Relaxed structures from a DFT study of 4H-SiC (P63mc) with Sn on 2.78% of the C sites (1.3×10²¹ cm⁻³); periodic array of neutral dopants, site beside 4 Si (hexagonal), at the undoped r2SCAN lattice

They can include metastable forms, forms that only their symmetry keeps from distorting, and reference structures, such as a clean host or a free molecule. Many lattices were held, and may come from another functional.

A doped cell (35 C, 36 Si and 1 Sn atoms), relaxed in r2SCAN on the undoped crystal's lattice:
72
Lattice="9.2335 0 0 -4.6167 7.9964 0 0 0 10.0772" pbc="T T T"
Si 4.617 2.665 0.018
Si 0 5.331 0.002
Sn 0 0 1.829
C 3.141 0.008 1.885
C 6.093 0.008 1.885
C 1.577 2.716 1.885
C 4.617 2.665 1.903
C 7.656 2.716 1.885
C 0 5.331 1.888
C 3.053 5.273 1.885
C 6.181 5.273 1.885
Si 3.079 1.778 2.532
Si 6.154 1.778 2.532
Si -1.549 4.436 2.506
Si 1.549 4.436 2.506
Si 4.617 4.441 2.532
Si 0 7.12 2.506
Si 0 2.105 2.659
Si -2.793 6.944 2.659
Si 2.793 6.944 2.659
C 3.073 1.774 4.427
C 6.161 1.774 4.427
C -1.537 4.444 4.402
C 1.537 4.444 4.402
C 4.617 4.448 4.427
C 0 7.106 4.402
C 0 1.835 4.507
C -3.028 7.079 4.507
C 3.028 7.079 4.507
Si 0 0 5.015
Si 4.617 2.665 5.045
Si 0 5.331 5.032
Si -1.551 2.691 5.067
Si 1.551 2.691 5.067
Si -3.062 5.308 5.067
Si 3.062 5.308 5.067
Si -1.511 7.994 5.067
Si 1.511 7.994 5.067
C 0 0 6.917
C -1.55 2.689 6.928
C 1.55 2.689 6.928
C 4.617 2.665 6.935
C -3.063 5.309 6.928
C 0 5.331 6.925
C 3.063 5.309 6.928
C -1.513 7.994 6.928
C 1.513 7.994 6.928
Si 1.578 0.911 7.496
Si 7.656 0.911 7.496
Si 4.617 6.174 7.496
Si 4.617 0.896 7.579
Si 0 3.556 7.559
Si 3.084 3.55 7.579
Si 6.149 3.55 7.579
Si -1.537 6.218 7.559
Si 1.537 6.218 7.559
C 1.593 0.92 9.35
C 7.641 0.92 9.35
C 4.617 6.157 9.35
C 4.617 0.892 9.465
C 0 3.554 9.454
C 3.081 3.552 9.465
C 6.153 3.552 9.465
C -1.539 6.22 9.454
C 1.539 6.22 9.454
Si 0 0 9.639
Si 3.078 0.001 10.071
Si 6.156 0.001 10.071
Si -1.539 2.665 10.071
Si 1.539 2.665 10.071
Si -3.078 5.331 10.071
Si 3.078 5.331 10.071

A doped cell (35 C, 36 Si and 1 Sn atoms), relaxed in r2SCAN on the undoped crystal's lattice:
72
Lattice="9.2335 0 0 -4.6167 7.9964 0 0 0 10.0772" pbc="T T T"
Si 3.078 0.005 0.013
Si -1.539 2.666 0.002
Si 1.543 2.664 0.013
Si 4.612 2.664 0.013
Si -3.078 5.332 0.002
Si 0 5.332 0.002
C 0.052 0.03 1.784
C 6.104 0.03 1.784
C 3.078 5.271 1.784
C 3.078 0.002 1.889
C 1.54 2.665 1.889
C 4.615 2.665 1.889
C 7.694 2.663 1.895
C 0.002 5.333 1.895
C 6.153 5.333 1.895
Si 3.078 7.108 2.108
Si 0.008 1.774 2.509
Si 3.078 1.778 2.518
Si 6.148 1.773 2.509
Si -1.539 4.443 2.525
Si 1.546 4.438 2.509
Si 4.609 4.438 2.51
Si -3.077 7.117 2.51
Si -0.001 7.117 2.509
C 0.032 1.834 4.407
C 3.078 1.777 4.415
C 6.123 1.834 4.407
C -1.539 4.443 4.414
C 1.506 4.387 4.407
C 4.65 4.387 4.407
C -3.012 7.108 4.407
C -0.066 7.108 4.407
Sn 3.078 7.109 4.388
Si -1.539 2.666 5.034
Si 1.535 2.668 5.032
Si 4.621 2.669 5.032
Si -3.077 5.331 5.033
Si 0 5.331 5.033
Si -1.539 7.992 5.032
Si 0.291 0.169 5.183
Si 5.864 0.169 5.182
Si 3.078 4.995 5.183
C 3.078 0.002 6.926
C -1.539 2.668 6.921
C 1.54 2.665 6.926
C 4.615 2.665 6.926
C -3.076 5.331 6.921
C -0.002 5.331 6.921
C 0.049 0.029 7.024
C 6.106 0.029 7.024
C 3.077 5.275 7.024
Si 1.573 0.909 7.601
Si 4.582 0.909 7.601
Si 7.694 0.902 7.562
Si 3.077 3.515 7.601
Si 0.002 3.553 7.558
Si 6.153 3.553 7.558
Si -1.539 6.223 7.558
Si 1.527 6.214 7.562
Si 4.628 6.213 7.562
C 7.695 0.896 9.442
C 1.533 6.216 9.442
C 4.623 6.217 9.442
C 1.573 0.909 9.455
C 4.582 0.909 9.455
C 3.077 3.515 9.455
C 0.002 3.553 9.456
C 6.153 3.553 9.456
C -1.539 6.223 9.456
Si 0.035 0.021 10.012
Si 6.121 0.021 10.012
Si 3.078 5.291 10.012
